Relaxed surfaces of CuGaSTe (I212121)

Miller indices refer to the conventional cell with roughly a = 5.7 Å, b = 5.7 Å, c = 11.3 Å. A slab's termination, or an adsorbate's site, needn't be the most stable one. Unless it was free, the lattice is the bulk crystal's, which may come from another functional.

A (101) slab (6 Cu, 6 Ga, 6 S and 6 Te atoms), relaxed in r2SCAN with the first 10 atoms held:
24
Lattice="5.6526 0 0 -2.8263 6.3142 0 0 0 28.7353" pbc="T T F"
Cu 1.413 3.507 11.416
S 2.826 1.844 12.225
Ga 1.413 0.071 12.875
Te 0.111 4.376 13.458
Ga 4.239 2.367 14.04
S 0 0.593 14.691
Cu 1.413 5.245 15.5
Te 2.715 3.084 16.005
Cu 1.413 0.923 16.51
S 0 5.574 17.32
S 2.779 4.305 7.42
Te 2.981 0.547 8.025
Ga 1.768 2.707 8.556
Ga -1.352 4.961 8.952
S -0.113 3.087 9.754
Cu 4.012 1.387 10.261
Te 2.734 5.696 10.899
Ga -1.341 3.772 17.924
Te 0.098 1.709 18.607
Ga 1.252 6.089 19.254
S 2.757 4.261 19.635
Cu 2 2.195 20.206
Cu -1.49 5.402 20.77
Te 3.149 0.435 21.593

A (012) slab (12 Cu, 12 Ga, 12 S and 12 Te atoms), relaxed in r2SCAN:
48
Lattice="5.7127 0 0 0 15.9577 0 0 0 24.6454" pbc="T T F"
Te 1.53 7.933 6.755
Te 1.444 15.846 7.083
S 1.441 4.092 7.323
S 1.437 12.097 7.401
Ga 0.471 2.126 7.843
Cu 0.611 10.053 7.774
Ga 0.377 6.046 7.9
Cu 0.203 13.823 8.085
Cu 2.879 4.276 9.143
Cu 2.152 8.169 9.205
Te 4.185 9.833 9.189
Ga 2.758 12.033 9.191
S 4.344 6.049 9.336
Te 4.193 2.061 9.429
S 4.147 13.949 9.394
Ga 2.772 15.785 9.36
Cu 5.702 14.16 11.1
Te 1.377 3.949 11.238
S 1.394 0.037 11.284
Ga 5.658 6.119 11.259
S 1.285 8.039 11.296
Ga 5.561 9.94 11.4
Te 1.395 12.021 11.433
Cu 5.629 1.822 11.563
Cu 2.773 8.19 13.082
Ga 2.705 0.071 13.246
Te 4.251 13.948 13.212
S 4.141 1.973 13.349
Ga 2.801 3.892 13.387
Te 4.233 6.062 13.407
S 4.25 9.975 13.362
Cu 2.845 11.809 13.545
Te 1.337 7.95 15.216
S 1.488 3.962 15.309
Ga 5.629 10.184 15.285
S 1.291 12.02 15.251
Cu 5.009 1.843 15.44
Te 1.328 0.178 15.456
Cu 0.023 5.736 15.503
Ga 5.615 13.936 15.455
Cu 3.06 12.146 16.56
Ga 3.233 3.966 16.745
Ga 3.327 7.885 16.802
Cu 3.467 15.916 16.871
S 4.293 13.872 17.244
S 4.297 5.919 17.323
Te 4.301 10.123 17.562
Te 4.386 2.079 17.89

A (110) slab (6 Cu, 6 Ga, 6 S and 6 Te atoms), relaxed in r2SCAN with the first 8 atoms held:
24
Lattice="6.9179 0 0 -2.2497 6.5418 0 0 0 24.4164" pbc="T T F"
S 4.042 0.817 11.148
Cu 4.319 3.128 11.18
S -0.504 4.141 11.212
Ga -0.404 6.498 11.18
Te 2.994 4.196 13.11
Cu 4.983 0.212 13.189
Ga 0.537 3.384 13.189
Te 0.569 0.797 13.268
S -0.449 3.984 6.999
S 4.156 0.79 7.314
Cu -0.026 6.082 7.603
Ga 4.605 3.025 7.666
Te 0.645 0.891 9.07
Cu 0.195 3.472 9.117
Ga 5.14 0.019 9.236
Te 2.802 3.982 9.206
S -0.567 4.165 15.091
S 4.015 0.875 15.157
Ga 4.177 3.228 15.237
Cu -0.458 6.534 15.432
Cu 0.778 3.156 16.52
Ga 3.333 6.515 16.555
Te 2.966 4.099 17.374
Te 0.709 0.919 17.611

A (011) slab (6 Cu, 6 Ga, 6 S and 6 Te atoms), relaxed in r2SCAN with the first 10 atoms held:
24
Lattice="5.7127 0 0 2.8564 6.3006 0 0 0 29.0144" pbc="T T F"
Cu 5.713 0.384 11.78
Te 1.428 2.486 12.182
Ga 5.713 4.535 12.859
S 4.239 0.019 13.544
Ga 2.856 1.804 14.23
Te 4.285 3.853 14.907
Cu 2.856 5.955 15.309
S 1.474 1.287 16.07
Cu 5.713 2.919 16.832
Te 7.141 5.021 17.234
Te 4.383 6.214 6.958
Ga 6.231 1.78 8.316
S 7.159 3.816 8.532
Ga 5.655 5.472 9.089
Te 4.25 1.265 9.839
Cu 2.899 3.426 10.279
S 4.335 5.066 11.021
Ga 2.786 0.713 17.948
S 4.195 2.52 18.504
Ga 2.85 4.282 19.297
Cu 5.892 2.516 19.911
Te 1.312 0.115 20.062
Cu 5.944 4.974 20.847
S 1.752 3.531 21.125

A (102) slab (12 Cu, 12 Ga, 12 S and 12 Te atoms), relaxed in r2SCAN:
48
Lattice="5.6526 0 0 0 16.0431 0 0 0 24.6999" pbc="T T F"
Te 2.874 5.042 6.97
Te 2.817 12.989 6.955
S 2.796 8.812 7.283
S 2.84 0.735 7.536
Cu 2.016 2.793 7.706
Cu 1.606 7.036 7.939
Ga 1.927 10.722 7.853
Ga 1.784 14.926 8.316
Cu 4.131 8.749 9.137
Ga 4.036 5.063 9.236
Ga 4.275 0.943 9.327
Te 0.077 3.039 9.323
Te 5.482 10.98 9.337
Cu 3.919 13.132 9.33
S 5.541 6.914 9.38
S 5.437 14.911 9.38
Cu 1.39 14.772 11.034
Ga 1.336 6.8 11.211
S 2.761 4.947 11.276
S 2.692 12.846 11.311
Te 2.669 0.941 11.363
Te 2.872 8.924 11.407
Ga 1.269 10.957 11.508
Cu 1.302 3.146 11.577
Cu 4.129 4.645 13.123
Ga 4.096 12.877 13.192
Te 5.495 6.85 13.337
Te 0.045 14.91 13.293
S 5.588 2.844 13.424
S 5.518 10.988 13.389
Ga 4.163 0.991 13.488
Cu 4.216 9.062 13.666
S 2.714 0.877 15.32
S 2.611 8.923 15.32
Te 2.904 4.752 15.377
Ga 1.449 6.847 15.373
Cu 1.093 10.702 15.37
Te 2.656 12.854 15.363
Ga 1.21 2.727 15.464
Cu 1.304 15.085 15.563
Ga 4.61 8.908 16.384
Cu 4.432 0.755 16.761
Ga 4.753 13.112 16.846
Cu 4.843 4.997 16.994
S 0.013 7.056 17.164
S 5.623 15.022 17.417
Te 0.048 2.749 17.73
Te 5.644 10.845 17.745
